Relaxed point defects in GeI2Sr3 (C2/m)

Each is one defect in a periodic cell, named by the atoms that it adds and removes. Nearby atoms may have rearranged, and its site needn't be the most stable one. Unless it was free, the lattice is the bulk crystal's, which may come from another functional.

One I vacancy (Ge16I31Sr48, charge -1), relaxed in r2SCAN:
95
Lattice="16.5043 0 0.0085 -2.7603 14.2617 7.9298 -2.7603 -14.2617 7.9298" pbc="T T T"
I 4.128 -0.001 0.007
Sr 13.911 -2.638 1.65
Sr 1.086 0.04 1.625
Sr 9.34 -0.003 1.619
Sr 13.917 2.65 1.646
Sr 5.637 2.66 1.65
Sr 5.661 -2.641 1.659
I -1.342 -4.913 3.904
I 2.702 -7.13 3.983
I 6.862 -4.936 3.973
I 2.743 -2.176 3.967
I 11.021 -2.241 3.972
I -1.379 0 3.962
I 6.873 -0.001 3.967
I 2.725 2.242 3.964
I 11.002 2.175 3.969
I 6.886 4.934 3.964
I 15.085 4.913 4.031
I 2.81 7.132 4.044
Sr 3.935 -9.759 6.281
Sr 8.545 -7.13 6.325
Sr 3.935 -4.502 6.283
Sr 8.108 -2.66 6.286
Sr -0.171 -2.65 6.289
Sr 4.406 0.002 6.317
Sr 12.66 -0.038 6.308
Sr -0.166 2.639 6.286
Sr 8.085 2.64 6.277
Sr 3.952 4.497 6.288
Sr 12.224 4.478 6.282
Sr 0.279 7.13 6.318
Sr 8.554 7.131 6.287
Sr 3.952 9.763 6.289
Sr 12.223 9.783 6.281
Sr 12.321 -9.577 6.355
Sr 0.053 -7.13 6.382
Sr 12.321 -4.683 6.357
Ge 5.492 -11.868 7.932
Ge 13.743 -11.848 7.933
Ge 1.351 -9.509 7.928
Ge 9.634 -9.509 7.937
I 5.492 -7.131 7.934
Ge 1.351 -4.752 7.93
Ge 9.635 -4.752 7.939
Ge -2.759 -2.413 7.928
Ge 5.493 -2.395 7.935
I 1.368 0 7.94
I 9.618 0 7.927
Ge -2.759 2.361 7.93
Ge 5.492 2.39 7.932
Ge 1.364 4.741 7.947
Ge 9.622 4.742 7.919
I -2.759 7.131 7.929
I 5.493 7.13 7.931
Ge 1.363 9.519 7.947
Ge 9.622 9.52 7.92
Ge -2.76 11.901 7.927
Ge 5.492 11.871 7.933
Sr -1.337 -9.579 9.508
Sr 2.44 -7.132 9.543
Sr 10.932 -7.131 9.483
Sr -1.336 -4.685 9.509
Sr 10.705 7.131 9.549
Sr 7.05 -9.76 9.584
Sr 7.051 -4.503 9.586
Sr 2.877 -2.661 9.582
Sr 11.157 -2.65 9.578
Sr -1.673 -0.039 9.557
Sr 6.579 0.003 9.55
Sr 2.901 2.64 9.59
Sr 11.151 2.638 9.58
Sr -1.238 4.479 9.585
Sr 7.032 4.497 9.577
Sr 2.432 7.13 9.579
Sr -1.239 9.784 9.584
Sr 7.032 9.764 9.578
I -4.102 4.915 11.832
I 8.172 7.13 11.821
I 8.283 -7.131 11.884
I 4.123 -4.937 11.894
I -0.036 -2.242 11.894
I 8.24 -2.177 11.899
I -4.139 0 11.891
I 4.113 0 11.898
I -0.013 2.176 11.896
I 8.26 2.241 11.902
I 4.1 4.936 11.903
I 12.328 -4.916 11.96
Sr -2.926 -2.639 14.214
Sr 5.324 -2.642 14.207
Sr 1.646 -0.003 14.245
Sr 9.899 0.038 14.236
Sr -2.932 2.651 14.216
Sr 5.347 2.661 14.214
I 6.857 0 15.854

Ge in place of one I atom (Ge17I31Sr48, charge -3), relaxed in r2SCAN:
96
Lattice="16.5043 0 0.0085 -2.7603 14.2617 7.9298 -2.7603 -14.2617 7.9298" pbc="T T T"
I 4.129 -0.006 0.023
Sr 1.082 0.039 1.628
Sr 9.35 0.001 1.63
Sr 13.928 2.675 1.617
Sr 5.656 -2.643 1.66
Sr 13.91 -2.626 1.655
Sr 5.637 2.657 1.655
I -1.296 -4.885 3.852
I 2.725 -7.131 3.996
I 6.868 -4.932 3.959
I 2.772 -2.197 3.951
I 11.015 -2.202 3.953
I -1.38 0.001 3.964
I 6.872 0 3.969
I 2.73 2.202 3.985
I 10.972 2.197 3.987
I 6.878 4.931 3.979
I 15.039 4.885 4.086
I 2.875 7.131 4.104
Sr 3.937 -9.759 6.292
Sr 3.937 -4.503 6.291
Sr -0.184 -2.675 6.32
Sr 8.107 -2.657 6.283
Sr 4.394 -0.001 6.308
Sr 12.662 -0.038 6.309
Sr -0.167 2.626 6.283
Sr 8.088 2.643 6.279
Sr 3.95 4.49 6.273
Sr 12.225 4.481 6.272
Sr 0.279 7.131 6.298
Sr 8.558 7.131 6.283
Sr 3.95 9.772 6.273
Sr 12.225 9.78 6.272
Sr 12.385 -9.472 6.427
Sr -0.042 -7.131 6.429
Sr 8.561 -7.131 6.351
Sr 12.386 -4.79 6.426
Ge -2.761 -11.911 7.929
Ge 5.492 -11.891 7.934
Ge 1.402 -9.54 7.938
Ge 9.582 -9.54 7.93
Ge -2.76 -7.131 7.928
I 5.492 -7.131 7.935
Ge 1.402 -4.722 7.938
Ge 9.583 -4.722 7.929
Ge -2.76 -2.35 7.929
Ge 5.492 -2.37 7.934
I 9.615 0.007 7.915
Ge -2.76 2.384 7.929
Ge 5.492 2.392 7.933
Ge 1.363 4.745 7.94
Ge 9.621 4.745 7.928
I -2.761 7.131 7.93
I 5.492 7.131 7.934
Ge 1.363 9.516 7.941
Ge 9.621 9.516 7.928
Ge -2.76 11.878 7.93
Ge 5.491 11.869 7.934
I 1.368 0.006 7.952
Sr -1.402 -9.471 9.439
Sr 11.027 -7.131 9.438
Sr -1.402 -4.791 9.439
Sr 2.422 -7.131 9.517
Sr 11.167 -2.675 9.546
Sr 7.047 -9.758 9.577
Sr 7.047 -4.503 9.576
Sr 2.877 -2.658 9.585
Sr -1.679 -0.039 9.558
Sr 6.59 -0.001 9.56
Sr 2.896 2.643 9.589
Sr 11.15 2.626 9.584
Sr -1.242 4.481 9.596
Sr 7.034 4.49 9.595
Sr 2.426 7.13 9.585
Sr 10.704 7.131 9.571
Sr -1.242 9.781 9.596
Sr 7.034 9.772 9.595
I -4.056 4.886 11.782
I 8.108 7.13 11.764
I 8.26 -7.13 11.872
I 4.117 -4.931 11.908
I -0.031 -2.202 11.915
I 8.212 -2.197 11.917
I -4.141 0 11.895
I 4.112 0 11.899
I 0.011 2.197 11.881
I 8.254 2.202 11.883
I 4.106 4.931 11.889
I 12.28 -4.886 12.016
Sr -2.927 -2.626 14.214
Sr 5.327 -2.643 14.209
Sr 1.634 0.001 14.238
Sr 9.901 0.039 14.239
Sr 5.347 2.658 14.213
Sr -2.944 2.675 14.251
I 6.855 -0.007 15.845

Ge in place of one I atom (Ge17I31Sr48, charge -2, atomic moments summing to 0.5 μB), relaxed in r2SCAN:
96
Lattice="16.5043 0 0.0085 -2.7603 14.2617 7.9298 -2.7603 -14.2617 7.9298" pbc="T T T"
I 4.129 0.003 0.018
Sr 9.345 -0.001 1.63
Sr 1.084 0.062 1.623
Sr 13.911 2.69 1.624
Sr 5.656 -2.64 1.663
Sr 13.907 -2.62 1.65
Sr 5.648 2.653 1.661
I -1.311 -4.894 3.864
I 2.704 -7.131 3.994
I 6.857 -4.932 3.96
I 2.759 -2.186 3.957
I 11.017 -2.215 3.957
I -1.38 0.001 3.964
I 6.872 0 3.969
I 2.728 2.215 3.98
I 10.985 2.187 3.981
I 6.885 4.931 3.978
I 15.055 4.893 4.073
I 2.859 7.131 4.085
Sr 3.946 -9.766 6.286
Sr 8.528 -7.131 6.33
Sr 3.948 -4.495 6.286
Sr -0.167 -2.69 6.312
Sr 8.096 -2.652 6.276
Sr 12.659 -0.062 6.313
Sr 4.398 0.001 6.307
Sr -0.163 2.62 6.287
Sr 8.088 2.64 6.274
Sr 3.953 4.491 6.279
Sr 12.223 4.468 6.278
Sr 0.277 7.131 6.311
Sr 8.563 7.131 6.283
Sr 3.955 9.771 6.28
Sr 12.223 9.793 6.277
Sr 12.318 -9.477 6.379
Sr 0.029 -7.129 6.412
Sr 12.321 -4.784 6.377
Ge 5.491 -11.889 7.934
Ge -2.761 -11.839 7.928
Ge 1.404 -9.527 7.944
Ge 9.576 -9.529 7.923
Ge -2.761 -7.131 7.929
I 5.492 -7.131 7.934
Ge 1.407 -4.733 7.944
Ge 9.579 -4.734 7.922
Ge -2.761 -2.422 7.928
Ge 5.492 -2.372 7.934
I 1.368 -0.002 7.948
I 9.615 -0.002 7.919
Ge -2.76 2.354 7.929
Ge 5.491 2.391 7.932
Ge 1.362 4.741 7.939
Ge 9.62 4.741 7.928
I -2.76 7.131 7.93
I 5.492 7.131 7.934
Ge 1.363 9.521 7.939
Ge 9.621 9.521 7.927
Ge -2.761 11.908 7.929
Ge 5.491 11.87 7.935
Sr -1.338 -9.477 9.488
Sr 2.455 -7.13 9.537
Sr 10.954 -7.133 9.454
Sr -1.335 -4.785 9.487
Sr 7.036 -9.766 9.582
Sr 7.038 -4.495 9.581
Sr 2.888 -2.652 9.592
Sr 11.152 -2.691 9.554
Sr -1.676 -0.062 9.553
Sr 6.585 0.002 9.56
Sr 2.895 2.64 9.591
Sr 11.146 2.62 9.58
Sr -1.24 4.469 9.59
Sr 7.029 4.49 9.587
Sr 2.421 7.131 9.585
Sr 10.705 7.131 9.556
Sr -1.239 9.794 9.59
Sr 7.03 9.771 9.588
I -4.072 4.895 11.794
I 8.124 7.131 11.784
I 8.279 -7.131 11.874
I 4.126 -4.931 11.908
I -0.031 -2.215 11.912
I 8.226 -2.187 11.912
I -4.141 0 11.894
I 4.112 0 11.899
I -0.002 2.187 11.886
I 8.255 2.215 11.887
I 4.097 4.931 11.89
I 12.295 -4.894 12.003
Sr -2.923 -2.62 14.217
Sr 5.327 -2.64 14.205
Sr 1.638 -0.001 14.238
Sr 9.899 0.062 14.243
Sr -2.928 2.691 14.242
Sr 5.334 2.652 14.206
I 6.854 0.002 15.849
